Relaxed structures: Fm-3m ThN(100) on I4/mmm WSi2(001)

4 cells of ThN(100) on 5 of WSi2(001), with [01-1] along [120]; the film is strained by −1.8% and −1.8% in the plane and +1.6% along its normal. The learned potential PET-MAD placed the film on the substrate, for up to three pairs of terminations. DFT then relaxed up to 6 Å on each side of the interface, with the rest of the substrate held and the rest of the film rigid, and the same atoms of each slab alone.

The interface (20 N, 30 Si, 20 Th and 15 W atoms), relaxed in r2SCAN+rVV10:
85
Lattice="3.2036 6.4072 0 -6.4072 3.2036 0 0 0 38.4" pbc="T T F"
Si -1.596 1.6 7.551
Si -4.8 4.804 7.551
Si -1.596 4.804 7.551
Si 1.607 4.804 7.551
Si -1.596 8.007 7.551
W -6.405 3.203 8.828
W -3.201 3.203 8.828
W 0.003 3.203 8.828
W -3.201 6.407 8.828
W 0.003 6.407 8.828
Si -1.598 1.6 10.078
Si -4.802 4.804 10.078
Si -1.598 4.804 10.078
Si 1.605 4.804 10.078
Si -1.598 8.007 10.078
Si -6.406 3.203 11.383
Si -3.202 3.203 11.383
Si 0.001 3.203 11.383
Si -3.202 6.406 11.383
Si 0.001 6.406 11.383
W -1.602 1.602 12.673
W -4.805 4.805 12.673
W -1.602 4.805 12.673
W 1.602 4.805 12.673
W -1.602 8.009 12.673
Si -3.204 3.204 13.981
Si 0 3.202 13.98
Si -3.205 6.41 13.97
Si 0 6.407 13.984
Si -3.202 9.607 13.97
Si -1.595 1.594 15.307
Si -4.806 4.805 15.281
Si -1.608 4.813 15.307
Si 1.589 4.821 15.303
Si -1.589 7.994 15.304
W -3.224 6.435 16.528
W -3.185 9.582 16.529
W -3.196 3.188 16.551
W -0.007 3.22 16.552
W 0.001 6.407 16.601
Si -1.415 1.493 17.844
Si -4.811 4.803 17.777
Si -1.782 4.923 17.841
Si 1.599 4.823 17.896
Si -1.6 7.982 17.895
Th -5.855 3.365 20.242
Th -3.749 6.213 20.232
Th -2.719 1.665 20.426
Th -0.491 4.689 20.423
N 0.172 2.385 20.895
N -3.358 3.983 20.887
N 1.533 5.89 20.916
N -1.533 6.875 20.918
N -2.436 1.615 23.076
N -5.625 3.175 23.137
N -0.767 4.746 23.078
Th 0.019 2.377 23.242
Th -3.219 3.983 23.238
N -3.983 6.392 23.154
Th 1.621 5.609 23.253
Th -1.619 7.158 23.254
Th -2.401 1.579 25.837
N 0.002 2.38 25.837
Th -5.604 3.181 25.837
N -3.202 3.982 25.837
Th -0.799 4.782 25.837
N 1.604 5.583 25.837
Th -4.002 6.384 25.837
N -1.6 7.185 25.837
Th 0.005 2.378 28.373
Th -3.198 3.98 28.373
Th 1.607 5.582 28.373
Th -1.597 7.183 28.373
N -2.397 1.579 28.517
N -5.601 3.181 28.517
N -0.795 4.783 28.517
N -3.999 6.385 28.517
N 0.007 2.383 30.848
N -3.197 3.985 30.848
N 1.608 5.587 30.848
N -1.595 7.188 30.848
Th -2.395 1.579 30.934
Th -5.599 3.18 30.934
Th -0.793 4.782 30.934
Th -3.997 6.384 30.934

The strained slab of Fm-3m ThN(100) alone (20 N and 20 Th atoms), relaxed in r2SCAN+rVV10:
40
Lattice="3.2036 6.4072 0 -6.4072 3.2036 0 0 0 24" pbc="T T F"
Th -2.395 1.572 6.865
N 0.007 2.372 6.872
Th -5.599 3.173 6.865
N -3.196 3.974 6.872
Th -0.794 4.775 6.865
N 1.609 5.575 6.872
Th -3.997 6.377 6.865
N -1.595 7.177 6.872
N -2.396 1.571 9.312
N -5.599 3.173 9.312
N -0.794 4.775 9.312
N -3.997 6.377 9.312
Th 0.007 2.372 9.458
Th -3.196 3.974 9.458
Th 1.609 5.576 9.458
Th -1.595 7.178 9.458
Th -2.395 1.571 11.999
N 0.008 2.372 11.999
Th -5.599 3.173 11.999
N -3.196 3.974 11.999
Th -0.793 4.775 11.999
N 1.609 5.576 11.999
Th -3.997 6.376 11.999
N -1.594 7.177 11.999
Th 0.011 2.37 14.535
Th -3.193 3.972 14.535
Th 1.613 5.574 14.535
Th -1.591 7.176 14.535
N -2.392 1.572 14.68
N -5.595 3.173 14.68
N -0.79 4.775 14.68
N -3.993 6.377 14.68
N 0.012 2.375 17.01
N -3.192 3.977 17.01
N 1.614 5.579 17.01
N -1.59 7.181 17.01
Th -2.39 1.571 17.096
Th -5.593 3.173 17.096
Th -0.788 4.774 17.096
Th -3.992 6.376 17.096
